Relaxed surfaces of Li25K4 (I-43m)

Miller indices refer to the conventional cell with roughly a = 11.5 Å. A slab's termination, or an adsorbate's site, needn't be the most stable one. Unless it was free, the lattice is the bulk crystal's, which may come from another functional.

A (100) slab (8 K and 50 Li atoms), relaxed in r2SCAN:
58
Lattice="11.7009 0 0 0 11.7009 0 0 0 26.4351" pbc="T T F"
K 7.622 4.078 7.618
K 4.078 7.622 7.618
Li 10.565 1.136 7.877
Li 1.136 10.565 7.877
Li 7.472 0.589 9.161
Li 4.586 2.382 9.242
Li 11.112 4.229 9.161
Li 2.382 4.586 9.242
Li 9.319 7.115 9.242
Li 0.589 7.472 9.161
Li 7.115 9.319 9.242
Li 4.229 11.112 9.161
Li 1.449 1.449 9.717
Li 10.252 10.252 9.717
Li 5.85 5.85 10.523
Li 10.12 1.581 10.658
Li 1.581 10.12 10.658
Li 6.91 2.667 11.261
Li 9.034 4.791 11.261
Li 2.667 6.91 11.261
Li 4.791 9.034 11.261
Li 4.355 0.329 11.943
Li 0.329 4.355 11.943
Li 11.372 7.346 11.943
Li 7.346 11.372 11.943
K 3.667 3.667 12.48
K 8.034 8.034 12.48
Li 1.098 1.098 12.672
Li 10.603 10.603 12.672
Li 6.948 4.753 13.763
Li 4.753 6.948 13.763
K 9.518 2.183 13.955
K 2.183 9.518 13.955
Li 6.179 1.495 14.492
Li 10.206 5.522 14.492
Li 1.495 6.179 14.492
Li 5.522 10.206 14.492
Li 3.184 1.06 15.174
Li 1.06 3.184 15.174
Li 10.641 8.517 15.174
Li 8.517 10.641 15.174
Li 4.27 4.27 15.777
Li 7.431 7.431 15.777
Li 0 0 15.912
Li 7.299 4.402 16.718
Li 4.402 7.299 16.718
Li 8.233 1.265 17.193
Li 10.436 3.468 17.193
Li 1.265 8.233 17.193
Li 3.468 10.436 17.193
Li 5.261 1.622 17.274
Li 1.622 5.261 17.274
Li 10.079 6.44 17.274
Li 6.44 10.079 17.274
Li 4.715 4.715 18.559
Li 6.986 6.986 18.559
K 1.772 1.772 18.817
K 9.929 9.929 18.817

A (110) slab (8 K and 50 Li atoms), relaxed in r2SCAN with the first 26 atoms held:
58
Lattice="10.1333 0 0 -3.3778 9.5538 0 0 0 31.4384" pbc="T T F"
Li 3.593 5.081 12.052
Li 6.971 4.086 12.722
Li 1.529 7.934 12.722
K 5.522 7.81 12.937
Li 9.485 1.815 13.06
Li -1.45 9.547 13.06
Li 4.796 1.924 13.248
Li 0.215 5.163 13.248
Li 6.971 0.386 14.858
Li -1.959 6.701 14.858
Li 5.305 4.77 15.047
Li 2.729 6.592 15.047
K 2.145 3.033 15.17
Li 8.285 3.157 15.385
Li 0.215 8.863 15.385
Li 0.215 0.304 16.054
Li 5.305 2.058 16.612
Li 0.172 5.688 16.612
Li 5.305 7.502 16.624
Li 8.174 0.929 18.19
Li 2.729 1.147 18.19
Li 0.172 2.955 18.19
Li 3.378 4.777 18.19
K 7.077 4.777 18.19
Li -1.849 8.016 18.19
K 2.145 8.265 18.19
Li 3.82 5.403 8.417
Li 7.144 7.476 8.453
Li 4.667 9.228 8.453
Li 1.887 2.668 8.577
K 8.403 3.54 9.002
K 0.537 9.103 9.002
Li 4.653 3.02 10.297
Li 1.297 5.393 10.297
Li 0.201 0.285 10.354
Li 5.976 5.78 10.36
Li 3.457 7.561 10.36
Li 6.949 0.966 11.33
Li -1.406 6.873 11.33
Li 1.848 2.614 11.505
Li 5.398 7.634 19.616
Li 5.292 1.916 19.98
Li 0.043 5.628 19.98
Li 0.332 0.47 20.305
Li 8.372 2.93 20.752
Li -0.028 8.87 20.752
Li 5.475 4.954 21.159
Li 2.846 6.813 21.159
Li 7.463 0.13 21.272
Li -2.365 7.079 21.272
K 2.223 3.143 21.922
Li 6.195 2.538 22.854
Li 0.328 6.687 22.854
Li 8.216 4.736 22.982
Li 1.727 9.325 22.982
Li 9.099 1.473 23.285
Li -1.644 9.069 23.285
K 5.077 7.18 24.12

A (321) slab (16 K and 100 Li atoms), relaxed in r2SCAN with the first 44 atoms held:
116
Lattice="10.1333 0 0 -3.3778 25.2769 0 0 0 28.0941" pbc="T T F"
Li 0.215 15.581 11.86
Li 1.927 3.364 11.974
Li -0.649 8.16 11.97
Li 4.796 8.325 12.113
Li 8.174 13.366 12.07
Li 1.927 18.58 12.121
Li 6.971 16.74 12.167
Li 2.729 13.324 12.284
Li 1.927 6.439 12.566
Li 0 21.666 12.721
K 3.699 21.666 12.721
Li 4.907 4.804 12.775
Li 5.305 11.603 12.88
K 8.9 4.757 13.019
Li 6.971 1.889 13.076
Li 6.927 19.945 13.317
Li 1.927 24.754 13.309
Li 5.305 14.701 13.477
K 2.145 10.002 13.565
Li 8.285 10.19 13.728
Li -0.649 18.236 13.909
Li 6.927 23.043 13.914
Li 0.215 1.168 14.034
Li 4.796 18.03 13.981
Li 6.971 7.399 14.137
Li 0.172 12.983 14.06
Li 3.593 2.359 14.18
K 2.145 15.934 14.707
Li -1.849 15.699 14.788
Li 3.593 6.554 14.987
Li 1.927 19.613 15.102
Li -0.649 24.41 15.097
Li 1.419 4.338 15.197
Li 5.305 9.553 15.248
Li 4.796 24.575 15.24
Li 0.215 7.713 15.294
Li 6.107 4.297 15.411
Li 1.927 22.689 15.694
Li 3.378 12.638 15.848
K 7.077 12.638 15.848
Li 4.907 21.054 15.902
Li 8.683 2.576 16.008
K -1.233 21.007 16.146
Li 6.971 18.139 16.204
K -0.959 8.562 8.126
Li 6.256 20.691 8.313
Li 3.712 0.795 8.435
Li -0.804 22.828 8.711
Li 0.792 2.453 8.883
Li 5.735 17.25 8.926
Li 6.612 24.529 8.93
K 3.906 5.108 8.998
Li 3.312 19.168 8.955
Li 5.152 9.07 9.173
K 4.92 13.6 9.224
Li 8.214 12.078 9.259
Li 4.221 22.578 9.347
Li 7.192 0.753 9.356
Li 1.783 16.409 9.411
Li -1.728 15.235 9.629
Li 7.48 3.789 9.808
Li 0.856 13.438 9.934
K -1.088 18.899 9.974
Li 0.16 5.414 10.053
Li 1.504 21.255 10.085
Li 2.05 8.161 10.255
Li 3.063 10.897 10.416
Li 1.827 24.163 10.354
Li 6.958 6.824 10.733
Li 5.262 19.255 10.941
Li 7.07 22.024 10.866
Li 9.363 1.907 11.126
Li 4.952 2.057 11.05
Li 7.098 10.028 11.127
Li -0.028 11.073 11.27
Li 3.941 16.477 11.32
K -1.251 25.043 11.563
Li 4.895 24.649 11.81
Li 0.146 10.965 16.45
Li 5.291 15.806 16.584
K 5.53 0.849 16.697
Li 8.567 5.648 16.726
Li 1.565 1.444 16.945
Li 7.838 8.803 16.885
Li 2.737 9.171 16.867
Li 0.196 17.587 17.023
Li -3.078 23.949 16.992
Li 0.09 14.035 17.104
Li 3.595 3.919 17.19
Li 3.597 18.362 17.241
Li 1.377 6.259 17.483
Li 1.956 20.806 17.998
Li 4.131 22.909 17.965
Li 0.123 23.618 18.031
Li 5.201 10.613 18.063
Li -2.089 15.961 18.151
Li 2.651 15.548 18.28
Li 0.252 8.814 18.396
Li 5.652 19.996 18.405
Li 6.891 3.685 18.498
Li 8.686 0.421 18.66
K 4.873 6.922 18.805
Li 5.454 13.69 18.772
Li 8.188 11.17 18.972
Li -1.545 19.204 19.085
Li 8.509 6.882 19.37
Li 6.912 22.392 19.54
Li 4.129 1.934 19.609
Li 1.533 18.415 19.624
K 2.023 11.976 19.709
Li -1.606 25.087 19.666
K 0.463 3.63 19.777
Li 2.269 24.179 20.027
Li 0.136 21.647 20.23
Li 3.554 21.095 20.341
K 5.332 17.217 20.581

A (321) slab (16 K and 100 Li atoms), relaxed in r2SCAN with the first 46 atoms held:
116
Lattice="10.1333 0 0 -3.3778 25.2769 0 0 0 27.8697" pbc="T T F"
Li 5.305 24.494 11.614
K 0.321 14.444 11.768
Li 6.756 14.444 11.768
Li -1.849 22.859 11.822
Li 1.927 4.381 11.928
Li 0.215 19.944 12.124
K 2.145 22.812 12.066
Li 3.55 12.723 12.365
Li -1.45 17.532 12.356
Li 1.927 7.479 12.524
K 8.9 2.78 12.612
Li 4.907 2.968 12.775
Li 1.419 10.808 13.028
Li 6.107 11.014 12.956
Li 3.55 15.821 12.961
Li 6.927 5.761 13.107
Li 3.593 19.223 13.082
Li 3.593 0.177 13.184
Li 6.971 20.414 13.227
Li 4.907 8.477 13.835
K 8.9 8.712 13.754
Li -3.163 24.609 14.034
Li -1.45 12.391 14.149
Li 6.107 17.188 14.145
Li 4.796 22.393 14.244
Li 6.971 0.491 14.341
Li 1.927 2.331 14.295
Li 1.419 17.353 14.287
Li -0.649 22.352 14.459
Li -1.45 15.467 14.741
Li 0 5.416 14.896
K 3.699 5.416 14.896
Li 1.529 13.832 14.949
Li 1.927 20.631 15.055
K 5.522 13.785 15.193
Li 3.593 10.917 15.251
Li 6.927 3.695 15.492
Li 1.927 8.504 15.483
K -1.233 19.029 15.74
Li 1.927 23.729 15.651
Li 4.907 19.217 15.902
Li 9.485 1.987 16.084
Li 6.927 6.793 16.088
Li 4.796 1.781 16.155
Li 6.971 10.196 16.209
Li 6.927 22.01 16.234
Li 6.883 18.822 7.699
Li 6.142 15.589 7.998
Li 3.404 17.463 7.952
K -3.078 23.241 8.082
Li 5.553 1.653 8.226
K 0.493 3.675 8.195
Li 1.062 15.382 8.274
Li 4.537 4.901 8.44
Li 0.222 18.746 8.47
Li 8.24 9.606 8.627
Li 4.789 8.062 8.794
Li -1.496 13.422 8.795
K 5.18 11.872 8.915
Li 3.143 23.719 8.915
Li 7.398 6.47 9.123
Li 0.226 21.767 9.277
Li 8.368 1.043 9.377
Li -1.556 16.614 9.426
Li 2.921 20.235 9.495
Li 2.143 6.686 9.711
Li 1.339 11.811 9.74
Li 0.144 24.895 9.696
Li 3.582 14.919 9.969
Li 3.588 2.692 10.261
Li 6.602 3.798 10.269
Li -1.959 19.958 10.253
Li 0.364 9.044 10.482
Li 1.616 17.598 10.754
K 5.479 17.807 10.757
Li 5.423 21.536 10.888
Li 5.962 0.817 11.018
Li 6.709 8.541 11.051
Li 8.514 11.368 11.096
Li 4.677 6.133 11.165
Li -0.635 6.188 11.223
Li 1.306 0.818 11.27
Li 3.572 9.545 11.313
Li 3.57 16.5 15.9
Li 0.574 11.393 16.533
Li 4.853 24.336 16.626
Li 6.899 16.401 16.945
Li 4.476 8.474 16.965
Li -1.611 13.566 17.007
Li 2.047 3.484 17.247
Li 0.558 15.877 17.183
Li -0.657 8.407 17.348
K -1.362 25.061 17.319
Li 2.113 18.523 17.459
Li 0.337 21.734 17.481
Li 7.119 1.653 17.681
Li 2.015 6.58 17.837
Li 2.941 13.87 17.857
Li 5.018 5.324 18.028
Li 5.098 11.38 18.047
Li 4.619 16.783 18.528
Li 2.201 24.699 18.5
Li 6.726 18.988 18.562
Li 8.211 11.13 18.713
Li 6.656 8.369 18.791
K 8.844 4.721 18.851
K 3.833 21.38 18.91
Li 4.537 2.48 19.045
Li 6.287 14.054 19.039
Li 0.084 13.5 19.219
Li -0.367 19.228 19.238
Li -2.348 21.885 19.155
Li -1.654 16.271 19.291
Li 5.513 25.151 19.34
K 2.081 10.028 19.629
K 1.981 16.389 20.885

A (211) slab (12 K and 75 Li atoms), relaxed in r2SCAN with the first 29 atoms held:
87
Lattice="10.1333 0 0 0 16.5476 0 0 0 29.2067" pbc="T T F"
K 0.321 0 12.564
Li 6.756 0 12.564
Li 8.683 3.143 12.557
Li 8.683 13.404 12.557
Li 3.593 4.942 12.95
Li 6.971 6.138 12.868
Li 6.971 10.41 12.868
Li 3.593 11.606 12.95
Li 3.55 1.577 13.474
Li 4.796 8.274 13.493
Li 3.55 14.97 13.474
Li 9.485 8.274 13.711
Li 6.107 3.143 14.378
Li 6.107 13.404 14.378
Li 1.419 3.332 14.487
Li 1.419 13.215 14.487
Li 1.927 6.696 14.622
Li 1.927 9.851 14.622
Li 8.683 1.566 15.289
Li 8.683 14.982 15.289
Li 6.927 8.274 15.519
K 8.9 5.253 15.597
K 8.9 11.294 15.597
Li 4.907 5.468 15.721
Li 4.907 11.079 15.721
Li 1.529 0 15.803
K 5.522 0 16.051
Li 3.593 2.805 16.65
Li 3.593 13.742 16.65
K 7.327 8.274 7.195
Li 6.632 3.89 7.794
Li 6.632 12.658 7.794
Li 3.243 8.274 7.978
Li 3.219 1.883 8.167
Li 3.219 14.664 8.167
Li 6.016 0 8.444
Li 0.145 3.513 8.369
Li 0.145 13.034 8.369
Li 0.311 6.673 8.833
Li 0.311 9.875 8.833
Li 0.822 0 8.92
Li 2.973 5.088 9.09
Li 2.973 11.459 9.09
Li 8.426 1.648 9.787
Li 8.426 14.899 9.787
Li 8.277 5.062 10.104
Li 5.531 6.683 10.108
Li 5.531 9.865 10.108
Li 8.277 11.485 10.104
Li 3.462 0 10.589
Li 1.515 2.91 10.896
K 5.399 2.964 10.886
Li 8.354 8.274 10.903
Li 1.515 13.637 10.896
K 5.399 13.583 10.886
K 2.333 8.274 11.296
Li 0.373 5.503 12.017
Li 0.373 11.045 12.017
K 3.677 8.274 17.229
Li 1.797 5.071 17.35
Li 1.797 11.477 17.35
Li 0.426 2.206 17.711
Li 6.951 3.367 17.715
Li 10.025 8.274 17.696
Li 6.951 13.18 17.715
Li 0.426 14.342 17.711
Li 8.272 0 18.01
Li 2.861 0 18.436
Li 6.938 6.705 18.374
Li 6.938 9.842 18.374
Li 4.457 4.895 18.774
Li 4.457 11.652 18.774
Li 9.449 4.949 19.26
Li 9.449 11.598 19.26
Li 5.364 1.635 19.461
Li 5.364 14.913 19.461
Li 0.365 0 19.883
Li 1.99 6.699 19.927
Li 1.99 9.849 19.927
Li 8.332 2.104 20.139
Li 8.332 14.444 20.139
Li 4.929 8.274 20.47
Li 6.598 4.717 20.68
Li 6.598 11.831 20.68
K 2.235 3.052 21.093
K 2.235 13.496 21.093
K 8.827 8.274 21.396

A (211) slab (20 K and 125 Li atoms), relaxed in r2SCAN with the first 29 atoms held:
145
Lattice="10.1333 0 0 0 16.5476 0 0 0 38.7605" pbc="T T F"
Li 1.927 5.13 17.334
Li 0 8.274 17.34
K 3.699 8.274 17.34
Li 1.927 11.417 17.334
Li 0.215 2.136 17.645
Li 0.215 14.412 17.645
Li 6.971 3.332 17.727
Li 6.971 13.215 17.727
Li 8.174 0 18.27
Li 6.927 6.696 18.251
Li 6.927 9.851 18.251
Li 2.729 0 18.488
Li 9.485 5.13 19.155
Li 9.485 11.417 19.155
Li 4.796 4.942 19.264
Li 4.796 11.606 19.264
Li 5.305 1.577 19.398
Li 5.305 14.97 19.398
Li 1.927 6.708 20.066
Li 1.927 9.84 20.066
Li 0.172 0 20.296
K 2.145 3.02 20.373
K 2.145 13.527 20.373
Li 8.285 2.805 20.498
Li 8.285 13.742 20.498
Li 4.907 8.274 20.58
K 8.9 8.274 20.828
Li 6.971 5.468 21.427
Li 6.971 11.079 21.427
K 7.675 8.274 6.94
Li 6.584 3.903 7.8
Li 3.369 8.274 7.826
Li 6.584 12.645 7.8
Li 3.296 1.872 8.176
Li 3.296 14.676 8.176
Li 0.237 3.526 8.337
Li 0.237 13.022 8.337
Li 6.038 0 8.521
Li 0.86 0 8.88
Li 3.106 5.067 8.941
Li 0.505 6.693 8.9
Li 0.505 9.855 8.9
Li 3.106 11.48 8.941
Li 5.731 6.679 9.713
Li 5.731 9.869 9.713
Li 8.441 1.682 9.755
Li 8.441 14.865 9.755
Li 8.378 5.079 10.066
Li 8.378 11.469 10.066
Li 3.506 0 10.604
Li 8.443 8.274 10.653
Li 1.567 2.944 10.869
K 5.408 3.051 10.94
K 5.408 13.496 10.94
Li 1.567 13.604 10.869
K 2.75 8.274 11.279
Li 0.509 5.564 11.958
Li 0.509 10.983 11.958
K 0.282 0 12.452
Li 8.763 3.204 12.536
Li 8.763 13.343 12.536
Li 6.723 0 12.552
Li 6.828 6.363 12.714
Li 6.828 10.185 12.714
Li 3.597 4.946 13.145
Li 3.597 11.602 13.145
Li 9.521 8.274 13.386
Li 3.486 1.548 13.476
Li 3.486 15 13.476
Li 4.709 8.274 13.898
Li 6.112 3.125 14.391
Li 6.112 13.423 14.391
Li 1.4 3.313 14.515
Li 1.4 13.235 14.515
Li 1.853 6.744 14.683
Li 1.853 9.804 14.683
Li 8.7 1.559 15.263
Li 8.7 14.989 15.263
K 8.851 5.287 15.499
K 8.851 11.26 15.499
Li 7.073 8.274 15.555
Li 1.498 0 15.799
Li 4.94 5.467 15.805
Li 4.94 11.081 15.805
K 5.52 0 16.045
Li 3.603 2.806 16.632
Li 3.603 13.742 16.632
Li 3.396 0 22.141
Li 5.326 3.148 22.144
Li 5.326 13.399 22.144
K 7.07 0 22.154
Li 0.214 4.954 22.415
Li 3.609 6.112 22.4
Li 3.609 10.435 22.4
Li 0.214 11.593 22.415
Li 1.467 8.274 22.966
Li 0.191 1.57 23.06
Li 0.191 14.978 23.06
Li 6.079 8.274 23.26
Li 2.787 3.086 23.953
Li 8.199 3.396 24.008
Li 8.199 13.152 24.008
Li 2.787 13.462 23.953
Li 8.665 6.666 24.142
Li 8.665 9.881 24.142
Li 5.508 1.668 24.978
Li 5.508 14.88 24.978
Li 1.477 5.429 25.132
Li 3.493 8.274 25.119
Li 1.477 11.119 25.132
K 5.472 5.328 25.206
K 5.472 11.22 25.206
Li 8.313 0 25.408
K 2.274 0 25.656
Li 0.183 2.742 26.177
Li 0.183 13.806 26.177
K 0.29 8.274 26.738
Li 8.537 5.058 26.869
Li 8.537 11.489 26.869
Li 3.606 3.355 27.289
Li 6.638 8.274 27.287
Li 3.606 13.193 27.289
Li 7.274 2.222 27.401
Li 7.274 14.325 27.401
Li 5.03 0 27.608
Li 9.629 0 28.043
Li 3.543 6.716 27.954
Li 3.543 9.832 27.954
Li 1.079 4.862 28.243
Li 1.079 11.686 28.243
Li 6.073 4.949 28.836
Li 6.073 11.599 28.836
Li 1.992 1.638 29.025
Li 1.992 14.91 29.025
Li 8.759 6.693 29.445
Li 8.759 9.854 29.445
Li 7.173 0 29.584
Li 4.968 2.11 29.721
Li 4.968 14.438 29.721
Li 1.535 8.274 30.015
Li 3.185 4.72 30.216
Li 3.185 11.828 30.216
K 9.05 3.105 30.706
K 9.05 13.443 30.706
K 5.455 8.274 30.958

A (431) slab (20 K and 125 Li atoms), relaxed in r2SCAN with the first 51 atoms held:
145
Lattice="10.1333 0 0 3.3778 34.4466 0 0 0 26.9257" pbc="T T F"
Li 3.593 8.394 11.481
Li 10.305 23.786 11.498
Li 8.683 10.23 11.602
K 5.522 16.634 11.642
Li 1.927 3.213 11.725
Li 11.662 16.393 11.702
Li 10.348 27.163 11.927
Li 3.593 28.335 12.18
K 8.9 1.556 12.261
Li 4.907 1.729 12.44
Li 5.305 20.262 12.369
Li 6.756 13.249 12.48
K 10.455 13.249 12.48
Li 1.927 6.244 12.6
Li 6.971 33.359 12.594
Li 2.729 25.04 12.801
Li 3.55 11.481 12.917
Li 6.927 4.48 13.025
Li 8.174 25.191 12.958
Li 5.305 23.271 13.238
Li 8.683 16.271 13.345
Li 10.348 18.694 13.333
Li 8.285 21.624 13.297
Li 1.419 9.514 13.404
Li 6.107 9.725 13.352
Li 11.552 30.214 13.373
Li 3.593 32.44 13.365
K 2.145 21.555 13.536
Li 6.107 30.154 13.582
Li 3.55 14.512 13.792
Li 10.348 33.566 13.775
Li 1.927 0.956 13.896
K 8.9 7.36 13.937
Li 4.907 7.119 13.997
Li 8.683 28.386 14.02
Li 3.593 17.889 14.222
Li 6.971 19.061 14.474
K 5.522 26.729 14.556
Li 8.683 10.988 14.664
Li 11.662 26.901 14.735
K 3.699 3.975 14.775
Li 10.133 3.975 14.775
Li 10.348 24.085 14.889
Li 8.683 31.417 14.895
Li 6.107 15.765 15.095
Li 6.927 2.206 15.212
Li 11.552 15.917 15.253
Li 3.55 29.652 15.319
Li 8.683 13.997 15.533
Li 3.593 9.42 15.628
Li 1.529 12.35 15.592
Li 6.247 3.329 7.395
K 3.534 31.971 7.362
Li 4.772 0.426 7.648
K 0.704 2.693 7.857
Li 8.911 19.788 8.147
Li 6.563 26.802 8.158
Li 9.757 32.055 8.286
Li 7.275 17.187 8.374
Li 2.214 20.008 8.4
Li 6.852 29.951 8.434
Li 7.69 0.744 8.642
Li 8.44 5.898 8.719
Li 5.255 6.067 8.735
K 12.145 25.46 8.71
Li 8.746 9.178 8.777
Li 9.452 28.404 8.777
Li 3.419 16.755 8.891
Li 6.059 14.347 8.992
Li 11.223 14.508 8.956
K 5.245 10.568 9.286
Li 5.304 19.467 9.325
Li 4.383 28.412 9.343
Li 6.75 32.808 9.26
Li 8.671 12.469 9.431
Li 10.473 17.751 9.534
Li 4.093 2.639 9.626
K 7.079 22.678 9.608
Li 2.165 5.703 9.67
Li 6.865 3.631 10.125
Li 11.943 29.687 10.129
Li 1.367 10.819 10.205
Li 8.441 25.901 10.153
Li 8.668 15.475 10.39
Li 9.066 34.343 10.433
Li 3.413 22.27 10.494
Li 10.411 20.818 10.564
Li 1.771 0.209 10.701
Li 10.515 7.934 10.68
Li 3.507 13.734 10.716
Li 12.083 32.755 10.651
Li 5.195 25.579 10.896
Li 4.756 31.042 10.904
Li 6.942 7.275 10.999
Li 8.152 18.91 11.095
Li 2.752 19.054 11.06
Li 6.822 28.101 11.065
Li 9.598 5.002 11.237
Li 4.555 5.191 11.414
K 8.873 30.846 11.379
Li 4.58 0.138 15.202
Li 4.935 21.016 15.341
Li 3.518 23.978 15.575
Li 9.439 0.295 15.656
Li 2.142 6.912 15.714
K 5.51 12.251 15.703
Li 7.085 23.363 15.82
Li 11.575 31.774 15.956
Li 6.892 8.94 16.143
Li 11.764 18.905 16.115
Li 9.477 21.263 16.227
Li 6.948 5.344 16.274
Li 8.774 26.044 16.279
Li 10.598 9.445 16.517
Li 7.038 29.331 16.534
Li 4.687 18.173 16.829
K 5.42 32.767 16.804
Li 1.459 2.197 16.851
Li 3.62 14.973 16.911
Li 10.262 34.242 16.88
Li 3.423 26.639 17.237
Li 10.082 5.8 17.258
Li 4.861 7.253 17.403
Li 11.574 24.406 17.442
K 8.575 17.549 17.471
Li 2.806 21.34 17.502
Li 4.603 1.857 17.679
Li 8.784 11.508 17.726
Li 6.36 20.858 17.679
Li 10.689 14.205 17.793
Li 8.882 32.027 17.892
Li 4.891 23.792 18.017
K 10.542 28.724 17.99
Li 2.831 4.764 18.065
Li 6.356 26.714 18.135
Li 2.838 11.95 18.184
Li 6.7 14.18 18.247
Li 4.38 29.43 18.23
Li 8.11 7.892 18.406
Li 2.235 17.094 18.42
Li 5.732 10.236 18.608
Li 12.168 32.651 18.624
K 8.381 2.789 18.779
K 8.641 23.482 19.363
K 1.97 8.405 19.582

A (211) slab (12 K and 75 Li atoms), relaxed in r2SCAN with the first 32 atoms held:
87
Lattice="10.1333 0 0 0 16.5476 0 0 0 29.2921" pbc="T T F"
K 2.145 8.274 11.958
Li 0.215 5.468 12.557
Li 0.215 11.079 12.557
K 0.321 0 13.248
Li 6.756 0 13.248
Li 8.683 3.143 13.241
Li 8.683 13.404 13.241
Li 3.593 4.942 13.634
Li 6.971 6.138 13.552
Li 6.971 10.41 13.552
Li 3.593 11.606 13.634
Li 3.55 1.577 14.158
Li 4.796 8.274 14.177
Li 3.55 14.97 14.158
Li 9.485 8.274 14.395
Li 6.107 3.143 15.062
Li 6.107 13.404 15.062
Li 1.419 3.332 15.171
Li 1.419 13.215 15.171
Li 1.927 6.696 15.305
Li 1.927 9.851 15.305
Li 8.683 1.566 15.973
Li 8.683 14.982 15.973
Li 6.927 8.274 16.203
K 8.9 5.253 16.281
K 8.9 11.294 16.281
Li 4.907 5.468 16.405
Li 4.907 11.079 16.405
Li 1.529 0 16.487
K 5.522 0 16.735
Li 3.593 2.805 17.334
Li 3.593 13.742 17.334
K 7.279 8.274 7.861
Li 7.298 3.064 8.204
Li 7.298 13.483 8.204
Li 4.805 5.144 8.426
Li 4.805 11.403 8.426
Li 3.395 8.274 8.809
Li 3.376 2.057 8.886
Li 3.376 14.49 8.886
Li 6.112 0 9.218
Li 0.366 3.47 9.273
Li 0.388 6.653 9.253
Li 0.388 9.895 9.253
Li 0.366 13.078 9.273
Li 0.944 0 9.511
Li 2.706 5.15 10.435
Li 2.706 11.398 10.435
Li 8.162 5.103 10.488
Li 8.162 11.445 10.488
Li 8.589 1.565 10.559
Li 8.589 14.983 10.559
Li 5.424 6.759 10.991
Li 5.424 9.789 10.991
Li 3.489 0 11.284
K 5.512 3.012 11.479
Li 8.384 8.274 11.508
K 5.512 13.536 11.479
Li 1.606 2.777 11.8
Li 1.606 13.771 11.8
K 3.664 8.274 17.91
Li 1.921 5.029 18.126
Li 1.921 11.519 18.126
Li 6.894 3.302 18.176
Li 6.894 13.245 18.176
Li 10.012 8.274 18.385
Li 0.279 2.189 18.455
Li 0.279 14.359 18.455
Li 8.117 0 18.777
Li 6.956 6.743 19.021
Li 6.956 9.805 19.021
Li 2.587 0 19.213
Li 4.742 4.871 19.708
Li 4.742 11.676 19.708
Li 9.456 5.066 19.841
Li 9.456 11.482 19.841
Li 5.214 1.547 19.959
Li 5.214 15 19.959
Li 1.95 6.723 20.631
Li 1.95 9.824 20.631
Li 8.087 2.432 20.735
Li 8.087 14.115 20.735
Li 10.106 0 20.786
Li 4.809 8.274 21.103
K 2.102 3.012 21.719
K 2.102 13.535 21.719
K 8.73 8.274 22.069

A (110) slab (8 K and 50 Li atoms), relaxed in r2SCAN with the first 22 atoms held:
58
Lattice="10.1333 0 0 -3.3778 9.5538 0 0 0 30.5417" pbc="T T F"
Li 4.796 1.924 12.722
Li 0.215 5.163 12.722
Li 9.485 1.815 12.91
Li -1.45 9.547 12.91
K 5.522 7.81 13.033
Li 6.971 4.086 13.248
Li 1.529 7.934 13.248
Li 3.593 5.081 13.918
Li 6.927 0.911 14.476
Li 1.927 2.726 14.488
Li -1.45 6.835 14.476
Li 0 0 16.054
K 3.699 0 16.054
Li 4.907 3.239 16.054
K -1.233 3.488 16.054
Li 1.419 5.706 16.054
Li 6.107 5.924 16.054
Li 3.55 7.732 16.054
Li 6.927 0.911 17.631
Li 1.927 2.726 17.62
Li -1.45 6.835 17.631
Li 3.593 5.081 18.19
K 7.03 4.705 7.107
K 2.092 8.197 7.107
Li 2.791 1.344 7.974
Li 0.337 3.079 7.974
Li 3.321 4.697 8.263
Li 8.357 0.897 8.368
Li -1.94 8.178 8.368
Li 5.446 2.074 9.297
Li 0.14 5.826 9.297
Li 5.285 7.474 9.305
Li 0.283 0.401 10.282
Li 8.339 3.338 10.478
Li 0.367 8.974 10.478
Li 5.459 4.799 10.731
Li 2.705 6.746 10.731
K 2.204 3.117 10.983
Li 7.001 0.433 11.143
Li -1.925 6.745 11.143
Li 6.924 4.072 18.712
Li 1.531 7.885 18.712
K 5.489 7.763 18.955
Li 1.969 0.064 19.219
Li -0.596 1.878 19.219
Li 4.709 2.002 19.484
Li 0.318 5.106 19.484
Li 7.006 0.335 20.701
Li -2.02 6.717 20.701
Li 5.378 4.707 21.103
Li 2.645 6.639 21.103
Li 8.26 3.48 21.366
Li 0.528 8.948 21.366
Li 0.07 0.099 21.703
K 2.154 3.046 22.021
Li 5.819 1.938 22.682
Li -0.112 6.132 22.682
Li 5.169 7.31 22.729
